Relaxed structures: I4/mmm In(101) on P4/mbm Nb3B2(110)

6 cells of In(101) on 2 of Nb3B2(110), with [010] along [001]; the film is strained by +1.3% and −0.5% in the plane and −0.5% along its normal. The learned potential PET-MAD placed the film on the substrate, for up to three pairs of terminations. DFT then relaxed up to 6 Å on each side of the interface, with the rest of the substrate held and the rest of the film rigid, and the same atoms of each slab alone.

The interface (24 B, 30 In and 36 Nb atoms), relaxed in r2SCAN+rVV10:
90
Lattice="3.289 0 0 0 17.5221 0 0 0 38.4" pbc="T T F"
B 0.003 2.192 6.759
B 0.003 10.953 6.759
Nb 1.648 0.683 7.385
Nb 1.646 3.697 7.385
Nb 1.648 9.444 7.385
Nb 1.646 12.458 7.385
B 0.001 5.697 7.601
B 0.001 7.45 7.602
B 0.001 14.458 7.601
B 0.001 16.212 7.602
B 0 2.19 8.459
B 0 10.951 8.459
Nb 1.646 6.57 8.985
Nb 1.646 15.331 8.985
Nb 0.002 0.019 9.603
Nb 0.002 4.362 9.603
Nb 0.002 8.78 9.603
Nb 0.002 13.123 9.603
Nb 1.645 2.191 10.243
Nb 1.645 10.952 10.243
B 3.289 6.571 10.903
B 3.289 15.332 10.903
B 0 1.265 11.813
B 0 3.115 11.813
Nb 1.645 5.006 11.813
Nb 1.645 8.136 11.813
B 0 10.026 11.813
B 0 11.876 11.813
Nb 1.645 13.767 11.813
Nb 1.645 16.897 11.813
B 0 6.571 12.738
B 0 15.332 12.738
Nb 1.645 2.19 13.378
Nb 1.645 10.951 13.378
Nb 0.001 0 14.007
Nb 3.288 4.379 14.01
Nb 0.001 8.761 14.008
Nb 0.003 13.14 14.01
Nb 1.643 6.568 14.592
Nb 1.648 15.329 14.592
B 3.288 2.196 15.293
B 0.004 10.957 15.293
Nb 1.645 0.626 16.2
Nb 1.642 3.756 16.217
B 3.286 5.612 16.185
B 3.287 7.522 16.18
Nb 1.648 9.388 16.201
Nb 1.651 12.517 16.217
B 0.007 14.372 16.185
B 0.006 16.283 16.179
B 3.287 2.194 17.152
B 0.008 10.955 17.153
Nb 1.64 6.567 17.568
Nb 1.654 15.328 17.568
Nb 3.279 4.462 18.534
Nb 0.008 8.686 18.487
Nb 0.016 13.224 18.535
Nb 0 17.446 18.486
Nb 1.639 2.185 18.864
Nb 1.658 10.946 18.866
In 1.708 6.983 20.452
In 1.604 15.745 20.452
In 1.627 4.04 21.139
In 1.683 12.802 21.142
In 3.286 1.22 21.187
In 0.005 9.979 21.19
In 1.845 6.836 23.459
In 1.52 15.599 23.461
In 0.125 4.037 23.799
In 3.229 12.793 23.801
In 2.853 0.892 24
In 0.54 9.655 23.992
In 2.518 2.858 26.5
In 0.874 5.778 26.5
In 2.518 8.698 26.5
In 0.874 11.619 26.5
In 2.518 14.539 26.5
In 0.874 17.459 26.5
In 0.877 1.851 29.113
In 2.522 4.771 29.113
In 0.877 7.692 29.113
In 2.522 10.612 29.113
In 0.877 13.532 29.113
In 2.522 16.453 29.113
In 2.526 0.854 31.81
In 0.882 3.774 31.81
In 2.526 6.695 31.81
In 0.882 9.615 31.81
In 2.526 12.535 31.81
In 0.882 15.456 31.81

The slab of P4/mbm Nb3B2(110) alone (24 B and 36 Nb atoms), relaxed in r2SCAN+rVV10:
60
Lattice="3.289 0 0 0 17.5221 0 0 0 25.6" pbc="T T F"
B 0.003 2.192 6.78
B 0.003 10.953 6.78
Nb 1.648 0.683 7.406
Nb 1.646 3.697 7.405
Nb 1.648 9.444 7.406
Nb 1.646 12.458 7.405
B 0.001 5.697 7.622
B 0.001 7.45 7.622
B 0.001 14.458 7.622
B 0.001 16.212 7.622
B 0 2.19 8.479
B 0 10.951 8.479
Nb 1.646 6.57 9.005
Nb 1.646 15.331 9.005
Nb 0.002 0.019 9.623
Nb 0.002 4.362 9.623
Nb 0.002 8.78 9.623
Nb 0.002 13.123 9.623
Nb 1.645 2.191 10.263
Nb 1.645 10.952 10.263
B 3.289 6.571 10.924
B 3.289 15.332 10.924
B 0 1.265 11.833
B 0 3.115 11.833
Nb 1.645 5.006 11.833
Nb 1.645 8.136 11.833
B 0 10.026 11.833
B 0 11.876 11.833
Nb 1.645 13.767 11.833
Nb 1.645 16.897 11.833
B 0 6.571 12.758
B 0 15.332 12.758
Nb 1.645 2.19 13.398
Nb 1.645 10.951 13.398
Nb 0 4.39 14.028
Nb 0 8.751 14.028
Nb 0 13.151 14.028
Nb 0 17.512 14.028
Nb 1.645 6.571 14.638
Nb 1.645 15.332 14.638
B 0 2.19 15.274
B 0 10.951 15.274
Nb 1.645 0.628 16.212
Nb 1.645 3.753 16.212
B 0 5.63 16.245
B 0 7.511 16.245
Nb 1.645 9.389 16.212
Nb 1.645 12.514 16.212
B 0 14.391 16.245
B 0 16.273 16.245
B 0 2.19 17.124
B 0 10.951 17.124
Nb 1.645 6.571 17.685
Nb 1.645 15.332 17.685
Nb 0 0.052 18.475
Nb 0 4.329 18.475
Nb 0 8.813 18.475
Nb 0 13.09 18.475
Nb 1.645 2.19 18.847
Nb 1.645 10.951 18.847

The strained slab of I4/mmm In(101) alone (30 In atoms), relaxed in r2SCAN+rVV10:
30
Lattice="3.289 0 0 0 17.5221 0 0 0 24" pbc="T T F"
In 0.886 1.996 6.708
In 2.518 4.918 6.702
In 0.876 7.837 6.708
In 2.499 10.756 6.698
In 0.862 13.676 6.711
In 2.524 16.599 6.717
In 2.539 0.985 9.399
In 0.879 3.906 9.39
In 2.526 6.822 9.393
In 0.848 9.742 9.39
In 2.521 12.653 9.391
In 0.88 15.574 9.397
In 2.527 2.895 11.992
In 0.882 5.815 11.992
In 2.527 8.735 11.992
In 0.882 11.656 11.992
In 2.527 14.576 11.992
In 0.882 17.496 11.992
In 0.886 1.888 14.605
In 2.53 4.808 14.605
In 0.886 7.729 14.605
In 2.53 10.649 14.605
In 0.886 13.569 14.605
In 2.53 16.49 14.605
In 2.535 0.891 17.302
In 0.89 3.811 17.302
In 2.535 6.732 17.302
In 0.89 9.652 17.302
In 2.535 12.572 17.302
In 0.89 15.493 17.302

The interface (24 B, 30 In and 36 Nb atoms), relaxed in r2SCAN+rVV10:
90
Lattice="3.289 0 0 0 17.5221 0 0 0 38.4" pbc="T T F"
Nb 0 4.365 6.712
Nb 0 13.126 6.712
Nb 1.644 6.494 7.346
Nb 1.644 15.255 7.346
B 0.001 2.279 8.026
B 0.001 11.04 8.026
Nb 1.647 0.73 8.691
Nb 1.647 9.491 8.691
Nb 1.647 3.777 8.84
B 3.288 5.634 8.775
B 3.288 7.468 8.771
Nb 1.647 12.538 8.84
B 3.288 14.395 8.775
B 3.288 16.229 8.771
B 0.001 2.168 9.758
B 0.001 10.929 9.758
Nb 1.645 6.563 10.338
Nb 1.645 15.324 10.338
Nb 0.001 0.004 10.903
Nb 0.001 8.765 10.903
Nb 0 4.384 10.983
Nb 0 13.145 10.983
Nb 1.644 2.178 11.588
Nb 1.644 10.939 11.588
B 0 6.571 12.211
B 0 15.332 12.211
B 0 1.265 13.136
B 0 3.115 13.136
Nb 1.645 5.006 13.136
Nb 1.645 8.136 13.136
B 0 10.026 13.136
B 0 11.876 13.136
Nb 1.645 13.767 13.136
Nb 1.645 16.897 13.136
B 3.289 6.582 14.049
B 0.001 15.343 14.048
Nb 1.644 2.189 14.704
Nb 1.645 10.95 14.704
Nb 0 4.386 15.323
Nb 0.001 13.146 15.322
Nb 0.001 0.009 15.355
Nb 0.001 8.77 15.356
Nb 1.643 6.57 15.913
Nb 1.647 15.331 15.911
B 0 2.186 16.565
B 0.002 10.946 16.564
B 3.288 7.481 17.445
B 0.004 16.241 17.442
Nb 1.643 3.786 17.53
B 3.287 5.645 17.511
Nb 1.649 12.547 17.527
B 0.004 14.406 17.508
Nb 1.646 0.675 17.562
Nb 1.645 9.436 17.563
B 3.289 2.258 18.333
B 0.003 11.021 18.332
Nb 1.642 6.602 18.902
Nb 1.65 15.361 18.897
Nb 3.28 4.576 19.769
Nb 0.014 13.341 19.768
In 1.643 2.311 20.296
In 0.002 8.573 20.298
In 1.65 11.076 20.289
In 0.002 17.329 20.29
In 1.609 5.914 21.869
In 1.692 14.651 21.876
In 0.078 1.379 22.896
In 3.208 10.208 22.897
In 3.18 4.126 23.679
In 0.168 12.922 23.801
In 1.484 7.878 23.956
In 1.803 16.571 23.999
In 2.263 0.74 26.503
In 0.619 3.66 26.503
In 2.263 6.58 26.503
In 0.619 9.501 26.503
In 2.263 12.421 26.503
In 0.619 15.341 26.503
In 2.267 2.653 29.116
In 0.622 5.574 29.116
In 2.267 8.494 29.116
In 0.622 11.414 29.116
In 2.267 14.335 29.116
In 0.622 17.255 29.116
In 0.627 1.657 31.812
In 2.271 4.577 31.812
In 0.627 7.497 31.812
In 2.271 10.418 31.812
In 0.627 13.338 31.812
In 2.271 16.258 31.812

The slab of P4/mbm Nb3B2(110) alone (24 B and 36 Nb atoms), relaxed in r2SCAN+rVV10:
60
Lattice="3.289 0 0 0 17.5221 0 0 0 25.92" pbc="T T F"
Nb 0 4.365 6.536
Nb 0 13.126 6.536
Nb 1.644 6.494 7.169
Nb 1.644 15.255 7.169
B 0.001 2.279 7.849
B 0.001 11.04 7.849
Nb 1.647 0.73 8.514
Nb 1.647 9.491 8.514
B 3.288 5.634 8.599
B 3.288 7.468 8.594
B 3.288 14.395 8.599
B 3.288 16.229 8.594
Nb 1.647 3.777 8.664
Nb 1.647 12.538 8.664
B 0.001 2.168 9.581
B 0.001 10.929 9.581
Nb 1.645 6.563 10.161
Nb 1.645 15.324 10.161
Nb 0.001 0.004 10.727
Nb 0.001 8.765 10.727
Nb 0 4.384 10.806
Nb 0 13.145 10.806
Nb 1.644 2.178 11.411
Nb 1.644 10.939 11.411
B 0 6.571 12.035
B 0 15.332 12.035
B 0 1.265 12.96
B 0 3.115 12.96
Nb 1.645 5.006 12.96
Nb 1.645 8.136 12.96
B 0 10.026 12.96
B 0 11.876 12.96
Nb 1.645 13.767 12.96
Nb 1.645 16.897 12.96
B 0 6.59 13.882
B 0 15.351 13.882
Nb 1.645 2.183 14.509
Nb 1.645 10.944 14.509
Nb 0 4.403 15.13
Nb 0 13.164 15.13
Nb 0 0.002 15.2
Nb 0 8.763 15.2
Nb 1.645 6.585 15.77
Nb 1.645 15.346 15.77
B 0 2.198 16.321
B 0 10.959 16.321
Nb 1.645 3.784 17.302
Nb 1.645 12.545 17.302
Nb 1.645 0.74 17.396
B 0 5.641 17.352
B 0 7.489 17.379
Nb 1.645 9.501 17.396
B 0 14.402 17.352
B 0 16.25 17.379
B 0 2.289 18.062
B 0 11.05 18.062
Nb 1.645 6.483 18.785
Nb 1.645 15.244 18.785
Nb 0 4.425 19.445
Nb 0 13.186 19.445

The interface (24 B, 30 In and 36 Nb atoms), relaxed in r2SCAN+rVV10:
90
Lattice="3.289 0 0 0 17.5221 0 0 0 38.4" pbc="T T F"
Nb 1.647 2.193 6.999
Nb 1.647 10.954 6.999
Nb 0.001 0.032 7.348
Nb 0.001 8.793 7.348
Nb 0.001 4.358 7.351
Nb 0.001 13.119 7.351
Nb 1.644 6.572 8.162
Nb 1.644 15.333 8.162
B 0 2.191 8.719
B 0 10.953 8.719
Nb 1.646 0.63 9.641
Nb 1.646 3.753 9.644
B 3.288 5.633 9.591
B 3.288 7.509 9.591
Nb 1.646 9.391 9.641
Nb 1.646 12.514 9.644
B 3.288 14.394 9.591
B 3.288 16.27 9.591
B 0 2.19 10.562
B 0 10.951 10.562
Nb 1.644 6.572 11.186
Nb 1.644 15.333 11.186
Nb 0 4.384 11.808
Nb 0 8.757 11.807
Nb 0 13.145 11.808
Nb 0 17.518 11.807
Nb 1.645 2.19 12.425
Nb 1.645 10.951 12.425
B 0 6.571 13.065
B 0 15.332 13.065
B 3.288 1.265 13.991
B 3.289 3.116 13.991
Nb 1.645 5.007 13.991
Nb 1.646 8.134 13.991
B 0.001 10.026 13.991
B 0.001 11.877 13.991
Nb 1.644 13.768 13.991
Nb 1.644 16.895 13.991
B 0.001 6.571 14.906
B 3.288 15.332 14.906
Nb 1.644 2.191 15.573
Nb 1.646 10.952 15.573
Nb 3.288 0.01 16.176
Nb 3.288 4.371 16.179
Nb 0.002 8.771 16.176
Nb 0.002 13.132 16.179
Nb 1.646 6.571 16.809
Nb 1.644 15.332 16.809
B 3.288 2.191 17.391
B 0.002 10.951 17.39
B 0.002 5.662 18.248
B 0.004 7.477 18.247
B 3.288 14.423 18.249
B 3.286 16.239 18.247
Nb 1.641 0.654 18.38
Nb 1.643 3.727 18.392
Nb 1.649 9.415 18.38
Nb 1.648 12.487 18.391
B 3.281 2.187 19.123
B 0.009 10.947 19.122
In 1.652 6.561 19.981
In 1.639 15.325 19.981
In 0.034 0.491 20.924
In 3.256 9.254 20.926
In 0.011 12.627 20.947
In 3.28 3.862 20.954
In 2.541 5.495 23.401
In 0.81 14.259 23.387
In 0.928 2.42 23.5
In 0.864 8.254 23.544
In 2.446 11.185 23.508
In 2.503 17.021 23.56
In 2.507 1.556 26.146
In 0.862 4.476 26.146
In 2.507 7.396 26.146
In 0.862 10.317 26.146
In 2.507 13.237 26.146
In 0.862 16.158 26.146
In 0.866 0.549 28.759
In 2.51 3.469 28.759
In 0.866 6.39 28.759
In 2.51 9.31 28.759
In 0.866 12.23 28.759
In 2.51 15.151 28.759
In 0.87 2.473 31.456
In 2.515 5.393 31.456
In 0.87 8.313 31.456
In 2.515 11.234 31.456
In 0.87 14.154 31.456
In 2.515 17.074 31.456

The slab of P4/mbm Nb3B2(110) alone (24 B and 36 Nb atoms), relaxed in r2SCAN+rVV10:
60
Lattice="3.289 0 0 0 17.5221 0 0 0 25.6" pbc="T T F"
Nb 1.647 2.193 6.778
Nb 1.647 10.954 6.778
Nb 0.001 0.032 7.127
Nb 0.001 4.358 7.13
Nb 0.001 8.793 7.127
Nb 0.001 13.119 7.13
Nb 1.644 6.572 7.941
Nb 1.644 15.333 7.941
B 0 2.191 8.498
B 0 10.953 8.498
Nb 1.646 0.63 9.42
Nb 1.646 3.753 9.423
B 3.288 5.633 9.37
B 3.288 7.509 9.37
Nb 1.646 9.391 9.42
Nb 1.646 12.514 9.423
B 3.288 14.394 9.37
B 3.288 16.27 9.37
B 0 2.19 10.341
B 0 10.951 10.341
Nb 1.644 6.572 10.965
Nb 1.644 15.333 10.965
Nb 0 4.384 11.587
Nb 0 8.757 11.586
Nb 0 13.145 11.587
Nb 0 17.518 11.586
Nb 1.645 2.19 12.204
Nb 1.645 10.951 12.204
B 0 6.571 12.844
B 0 15.332 12.844
B 0 1.259 13.765
B 0 3.121 13.765
Nb 1.644 5.008 13.778
Nb 1.645 8.133 13.778
B 0 10.02 13.765
B 0 11.882 13.765
Nb 1.644 13.769 13.778
Nb 1.645 16.894 13.778
B 0 6.571 14.679
B 0 15.332 14.679
Nb 1.645 2.19 15.332
Nb 1.645 10.951 15.332
Nb 0 0.014 15.966
Nb 0 4.366 15.967
Nb 0 8.775 15.966
Nb 0 13.127 15.967
Nb 1.645 6.571 16.64
Nb 1.645 15.332 16.64
B 0 2.19 17.105
B 0 10.951 17.105
B 0 5.69 17.978
B 0 7.451 17.978
B 0 14.451 17.978
B 0 16.212 17.978
Nb 1.645 0.682 18.169
Nb 1.645 3.698 18.17
Nb 1.645 9.443 18.169
Nb 1.645 12.459 18.17
B 0 2.19 18.843
B 0 10.951 18.843
